Relaxed surfaces of YCu6Au6 (Immm)

Miller indices refer to the conventional cell with roughly a = 5.2 Å, b = 9.0 Å, c = 9.0 Å. A slab's termination, or an adsorbate's site, needn't be the most stable one. Unless it was free, the lattice is the bulk crystal's, which may come from another functional.

A (001) slab (12 Au, 12 Cu and 2 Y atoms), relaxed in RPBE with the first 12 atoms held:
26
Lattice="5.2169 0 0 0 9.0835 0 0 0 22.8874" pbc="T T F"
Y 0 0 10.689
Au 2.608 1.669 10.689
Au 0 3.094 10.689
Au 0 5.99 10.689
Au 2.608 7.415 10.689
Au 2.608 4.542 12.198
Cu 2.608 0 12.851
Cu 1.304 2.271 12.963
Cu 3.913 2.271 12.963
Cu 1.304 6.813 12.963
Cu 3.913 6.813 12.963
Cu 0 4.542 13.075
Au 0 0 7.79
Cu 1.285 2.253 8.422
Cu 3.932 2.253 8.422
Cu 0 4.542 8.409
Cu 1.285 6.831 8.422
Cu 3.932 6.831 8.422
Cu 2.608 0 8.525
Au 2.608 4.542 8.683
Au 0 0 13.814
Y 2.608 4.542 15.049
Au 2.608 1.504 15.201
Au 2.608 7.58 15.201
Au 0 2.924 15.281
Au 0 6.159 15.281

A (001) slab (12 Au, 12 Cu and 2 Y atoms), relaxed in RPBE with the first 13 atoms held:
26
Lattice="5.2169 0 0 0 9.0835 0 0 0 22.8874" pbc="T T F"
Au 2.608 1.504 6.436
Au 0 2.924 6.356
Au 0 6.159 6.356
Au 2.608 7.58 6.436
Y 2.608 4.542 6.589
Au 0 0 7.824
Cu 0 4.542 8.562
Cu 1.304 2.271 8.674
Cu 3.913 2.271 8.674
Cu 1.304 6.813 8.674
Cu 3.913 6.813 8.674
Cu 2.608 0 8.786
Au 2.608 4.542 9.439
Y 0 0 10.907
Au 2.608 1.673 10.94
Au 0 3.087 10.912
Au 0 5.996 10.912
Au 2.608 7.411 10.94
Au 2.608 4.542 12.937
Cu 2.608 0 13.095
Cu 1.283 2.255 13.195
Cu 3.933 2.255 13.195
Cu 0 4.542 13.195
Cu 1.283 6.828 13.195
Cu 3.933 6.828 13.195
Au 0 0 13.814

A (001) slab with O added as an adsorbate (12 Au, 12 Cu, 1 O and 2 Y atoms), relaxed in RPBE with the first 13 atoms held:
27
Lattice="5.2169 0 0 0 9.0835 0 0 0 22.8874" pbc="T T F"
Au 0 0 6.54
Cu 1.285 2.253 7.172
Cu 3.932 2.253 7.172
Cu 0 4.542 7.159
Cu 1.285 6.831 7.172
Cu 3.932 6.831 7.172
Cu 2.608 0 7.275
Au 2.608 4.542 7.433
Y 0 0 9.439
Au 2.608 1.669 9.439
Au 0 3.094 9.439
Au 0 5.99 9.439
Au 2.608 7.415 9.439
Au 2.6 4.542 11.024
Cu 2.605 0 11.545
Cu 3.933 2.242 11.69
Cu 1.28 2.262 11.683
Cu 1.28 6.821 11.683
Cu 3.933 6.842 11.69
Cu 5.204 4.542 11.781
Au 0.044 0 12.677
Au 2.613 1.449 13.887
Au 2.613 7.635 13.887
Au 5.161 2.669 13.99
Au 5.161 6.414 13.99
Y 2.521 4.542 14.076
O 0.78 4.542 15.114

A (001) slab with O added as an adsorbate (12 Au, 12 Cu, 1 O and 2 Y atoms), relaxed in RPBE with the first 13 atoms held:
27
Lattice="5.2169 0 0 0 9.0835 0 0 0 22.8874" pbc="T T F"
Au 0 0 6.54
Cu 1.285 2.253 7.172
Cu 3.932 2.253 7.172
Cu 0 4.542 7.159
Cu 1.285 6.831 7.172
Cu 3.932 6.831 7.172
Cu 2.608 0 7.275
Au 2.608 4.542 7.433
Y 0 0 9.439
Au 2.608 1.669 9.439
Au 0 3.094 9.439
Au 0 5.99 9.439
Au 2.608 7.415 9.439
Au 2.607 4.537 10.941
Cu 2.608 9.071 11.534
Cu 1.292 2.287 11.688
Cu 3.938 2.281 11.708
Cu 1.282 6.81 11.684
Cu 3.923 6.834 11.679
Cu 0 4.55 11.821
Au 0.044 0.033 12.595
Au 2.658 1.334 13.827
Au 5.156 6.382 13.95
Au 2.565 7.558 13.908
Au 5.121 2.677 14.053
Y 2.537 4.471 14.061
O 1.109 3.913 15.329

A (001) slab (12 Au, 12 Cu and 2 Y atoms), relaxed in RPBE with the first 13 atoms held:
26
Lattice="5.2169 0 0 0 9.0835 0 0 0 22.8874" pbc="T T F"
Au 0 0 6.54
Cu 1.285 2.253 7.172
Cu 3.932 2.253 7.172
Cu 0 4.542 7.159
Cu 1.285 6.831 7.172
Cu 3.932 6.831 7.172
Cu 2.608 0 7.275
Au 2.608 4.542 7.433
Y 0 0 9.439
Au 2.608 1.669 9.439
Au 0 3.094 9.439
Au 0 5.99 9.439
Au 2.608 7.415 9.439
Au 2.609 4.542 10.766
Cu 2.611 0 11.6
Cu 1.291 2.272 11.693
Cu 3.926 2.269 11.694
Cu 1.291 6.812 11.693
Cu 3.926 6.815 11.694
Cu 5.216 4.542 11.768
Au 0.003 0 12.565
Y 2.607 4.542 13.656
Au 2.606 1.515 13.921
Au 2.606 7.568 13.921
Au 5.214 2.938 13.993
Au 5.214 6.146 13.993

A (001) slab with CO added as an adsorbate (12 Au, 1 C, 12 Cu, 1 O and 2 Y atoms), relaxed in RPBE with the first 13 atoms held:
28
Lattice="5.2169 0 0 0 9.0835 0 0 0 22.8874" pbc="T T F"
Au 2.608 1.504 6.436
Au 0 2.924 6.356
Au 0 6.159 6.356
Au 2.608 7.58 6.436
Y 2.608 4.542 6.589
Au 0 0 7.824
Cu 0 4.542 8.562
Cu 1.304 2.271 8.674
Cu 3.913 2.271 8.674
Cu 1.304 6.813 8.674
Cu 3.913 6.813 8.674
Cu 2.608 0 8.786
Au 2.608 4.542 9.439
Y 0 0.006 10.879
Au 0 3.098 10.899
Au 0 5.982 10.916
Au 2.608 7.427 10.929
Au 2.608 1.735 10.989
Au 2.608 4.604 12.607
Cu 2.608 0.039 13.092
Cu 0 4.581 13.242
Cu 1.287 6.851 13.179
Cu 3.93 6.851 13.179
Cu 1.297 2.312 13.293
Cu 3.92 2.312 13.293
Au 0 9.062 13.786
C 0 3.132 14.682
O 0 3.168 15.86

A (001) slab with CO added as an adsorbate (12 Au, 1 C, 12 Cu, 1 O and 2 Y atoms), relaxed in RPBE with the first 13 atoms held:
28
Lattice="5.2169 0 0 0 9.0835 0 0 0 22.8874" pbc="T T F"
Au 0 0 6.54
Cu 1.285 2.253 7.172
Cu 3.932 2.253 7.172
Cu 0 4.542 7.159
Cu 1.285 6.831 7.172
Cu 3.932 6.831 7.172
Cu 2.608 0 7.275
Au 2.608 4.542 7.433
Y 0 0 9.439
Au 2.608 1.669 9.439
Au 0 3.094 9.439
Au 0 5.99 9.439
Au 2.608 7.415 9.439
Au 2.609 4.542 10.776
Cu 2.609 0 11.593
Cu 1.292 2.275 11.693
Cu 3.925 2.275 11.693
Cu 1.292 6.808 11.693
Cu 3.925 6.808 11.693
Cu 0 4.542 11.779
Au 0 0 12.57
Y 2.609 4.542 13.728
Au 2.608 1.495 13.914
Au 2.608 7.589 13.914
Au 0 2.91 13.992
Au 0 6.173 13.992
C 2.651 4.578 16.308
O 2.672 4.599 17.452

A (001) slab (12 Au, 12 Cu and 2 Y atoms), relaxed in RPBE with the first 13 atoms held:
26
Lattice="5.2169 0 0 0 9.0835 0 0 0 22.8874" pbc="T T F"
Au 2.608 1.504 6.436
Au 0 2.924 6.356
Au 0 6.159 6.356
Au 2.608 7.58 6.436
Y 2.608 4.542 6.589
Au 0 0 7.824
Cu 0 4.542 8.562
Cu 1.304 2.271 8.674
Cu 3.913 2.271 8.674
Cu 1.304 6.813 8.674
Cu 3.913 6.813 8.674
Cu 2.608 0 8.786
Au 2.608 4.542 9.439
Y 0 0 10.916
Au 2.608 1.657 10.942
Au 0 3.083 10.91
Au 0 6.001 10.91
Au 2.608 7.427 10.942
Au 2.608 4.542 12.838
Cu 2.608 0 13.131
Cu 1.282 2.253 13.19
Cu 3.935 2.253 13.19
Cu 0 4.542 13.173
Cu 1.282 6.831 13.19
Cu 3.935 6.831 13.19
Au 0 0 13.821

A (001) slab (18 Au, 18 Cu and 3 Y atoms), relaxed in r2SCAN with the first 13 atoms held:
39
Lattice="5.1094 0 0 0 8.8987 0 0 0 27.1897" pbc="T T F"
Au 2.555 4.449 12.103
Cu 2.555 0 12.755
Cu 1.277 2.225 12.86
Cu 3.832 2.225 12.86
Cu 1.277 6.674 12.86
Cu 3.832 6.674 12.86
Cu 0 4.449 12.966
Au 0 0 13.618
Au 2.555 1.412 15.087
Au 0 2.809 15.087
Y 2.555 4.449 15.087
Au 0 6.09 15.087
Au 2.555 7.486 15.087
Au 0 0 7.772
Cu 1.254 2.207 8.429
Cu 3.856 2.207 8.429
Cu 0 4.449 8.432
Cu 1.254 6.691 8.429
Cu 3.856 6.691 8.429
Cu 2.555 0 8.522
Au 2.555 4.449 8.662
Y 0 0 10.602
Au 2.555 1.647 10.636
Au 2.555 7.252 10.636
Au 0 3.034 10.669
Au 0 5.864 10.669
Au 0 0 16.53
Cu 0 4.449 17.19
Cu 1.293 2.243 17.302
Cu 3.816 2.243 17.302
Cu 1.293 6.656 17.302
Cu 3.816 6.656 17.302
Cu 2.555 0 17.406
Au 2.555 4.449 18.206
Y 0 0 19.372
Au 2.555 1.618 19.549
Au 0 2.998 19.477
Au 0 5.9 19.477
Au 2.555 7.28 19.549

A (011) slab (12 Au, 12 Cu and 2 Y atoms), relaxed in r2SCAN with the first 10 atoms held:
26
Lattice="5.1094 0 0 2.5547 6.2949 0 0 0 26.8906" pbc="T T F"
Au 5.109 5.135 11.958
Cu 2.555 1.5 12.296
Au 5.109 2.111 12.906
Au 2.555 4.148 12.946
Cu 1.277 0.003 13.945
Cu 3.832 0.003 13.945
Au 2.555 2.152 14.944
Au 5.109 4.189 14.983
Cu 2.555 4.8 15.593
Au 5.109 1.165 15.932
Cu 3.767 6.214 7.921
Cu 6.452 6.214 7.921
Au 5.109 2.192 8.6
Au 2.555 4.038 8.65
Cu 5.109 4.751 9.328
Au 2.555 1.232 9.622
Y 2.555 6.278 10.707
Cu 3.837 3.15 10.823
Cu 6.382 3.15 10.823
Cu 3.826 3.175 17.06
Cu 6.393 3.175 17.06
Y 5.109 6.29 17.136
Au 2.555 5.172 18.376
Cu 5.109 1.464 18.564
Au 2.555 2.191 19.103
Au 5.109 4.036 19.158

A (010) slab (18 Au, 18 Cu and 3 Y atoms), relaxed in r2SCAN with the first 13 atoms held:
39
Lattice="5.1094 0 0 0 8.9059 0 0 0 27.2356" pbc="T T F"
Au 2.555 1.469 12.099
Cu 0 2.332 12.099
Y 2.555 4.453 12.099
Cu 0 6.574 12.099
Au 2.555 7.437 12.099
Au 0 0 13.512
Au 0 4.453 13.74
Cu 1.277 2.226 14.324
Cu 3.832 2.226 14.324
Cu 1.277 6.679 14.324
Cu 3.832 6.679 14.324
Au 2.555 0 14.908
Au 2.555 4.453 15.136
Cu 2.555 2.144 7.735
Au 0 2.934 7.671
Au 0 5.972 7.671
Cu 2.555 6.762 7.735
Y 0 0 7.814
Au 2.555 4.453 8.915
Au 2.555 0 9.219
Cu 1.285 2.234 9.895
Cu 3.824 2.234 9.895
Cu 1.285 6.671 9.895
Cu 3.824 6.671 9.895
Au 0 4.453 10.47
Au 0 0 10.705
Cu 2.555 2.123 16.547
Au 0 2.983 16.485
Au 0 5.923 16.485
Cu 2.555 6.783 16.547
Y 0 0 16.591
Au 2.555 4.453 18.13
Au 2.555 0 18.274
Cu 1.269 2.204 18.716
Cu 3.841 2.204 18.716
Cu 1.269 6.702 18.716
Cu 3.841 6.702 18.716
Au 0 4.453 19.027
Au 0 0 19.471

A (110) slab (18 Au, 18 Cu and 3 Y atoms), relaxed in r2SCAN with the first 13 atoms held:
39
Lattice="6.7935 0 0 0.956 6.7259 0 0 0 27.1943" pbc="T T F"
Au 2.916 0.586 12.081
Cu 5.35 1.695 12.081
Au 0.99 2.805 12.081
Cu 2.431 5.058 12.081
Y 5.828 5.058 12.081
Au 3.793 3.292 13.48
Au 0.068 0.059 13.593
Cu 4.389 0.862 14.296
Cu 6.258 2.623 14.296
Cu 1.471 4.225 14.296
Cu 3.477 5.826 14.296
Au 1.918 1.664 15
Au 5.942 5.157 15.113
Au 4.848 2.193 7.679
Cu 7.258 3.348 7.674
Au 2.854 4.491 7.679
Cu 4.336 6.714 7.674
Y 7.691 6.675 7.879
Au 2.048 1.777 8.893
Au 5.595 4.856 8.895
Cu 4.457 0.7 9.882
Cu 6.323 2.521 9.873
Cu 1.321 4.314 9.882
Cu 3.386 5.906 9.873
Au 3.789 3.288 10.604
Au 0.158 0.137 10.715
Cu 3.412 0.057 16.523
Au 5.874 1.144 16.454
Cu 0.537 3.37 16.523
Y 3.926 3.407 16.499
Au 1.959 5.655 16.454
Au 2 1.736 18.141
Au 5.85 5.077 18.126
Cu 4.408 0.911 18.675
Cu 6.324 2.579 18.684
Cu 1.522 4.236 18.675
Cu 3.444 5.898 18.684
Au 0.05 0.043 19.074
Au 3.928 3.41 19.365

A (013) slab (24 Au, 24 Cu and 4 Y atoms), relaxed in r2SCAN with the first 18 atoms held:
52
Lattice="5.1094 0 0 2.5547 14.0712 0 0 0 27.5397" pbc="T T F"
Cu 1.277 2.815 11.888
Cu 3.832 2.815 11.888
Au 2.555 8.511 12.335
Cu 2.555 0.671 12.492
Au 5.109 7.186 12.777
Au 5.109 0.944 13.311
Y 2.555 5.63 13.297
Au 5.109 10.315 13.282
Cu 3.832 12.665 13.297
Cu 6.387 12.665 13.297
Au 5.109 4.074 13.816
Cu 2.555 10.589 14.101
Au 2.555 2.749 14.258
Cu 3.832 8.445 14.705
Cu 6.387 8.445 14.705
Au 2.555 0.069 15.152
Cu 5.109 6.301 15.308
Au 2.555 12.816 15.593
Au 2.556 13.068 7.837
Cu 5.111 13.382 8.583
Cu 3.827 11.24 9.139
Cu 6.394 11.241 9.139
Au 5.111 2.927 9.621
Au 2.555 1.629 9.842
Cu 2.555 9.132 9.793
Au 5.11 9.17 10.017
Y 5.11 0.028 10.461
Au 2.555 4.667 10.453
Cu 1.314 6.985 10.5
Cu 3.796 6.986 10.5
Au 5.111 12.525 11.037
Cu 5.108 4.993 11.283
Au 2.556 11.205 11.482
Au 5.107 1.928 16.052
Cu 1.3 4.265 16.098
Cu 3.807 4.266 16.098
Au 2.554 6.625 16.237
Y 5.109 11.244 16.186
Au 2.556 9.644 16.62
Cu 2.553 2.171 16.889
Au 5.111 8.325 17.144
Cu 1.278 0.054 17.473
Cu 3.83 0.054 17.474
Au 5.107 5.615 17.949
Cu 2.553 12.001 18.098
Au 2.552 4.343 18.454
Cu 3.898 10.084 18.727
Cu 6.32 10.084 18.726
Y 5.106 2.773 18.783
Au 5.108 12.375 19.024
Au 2.553 1.303 19.443
Au 2.554 14.067 19.776
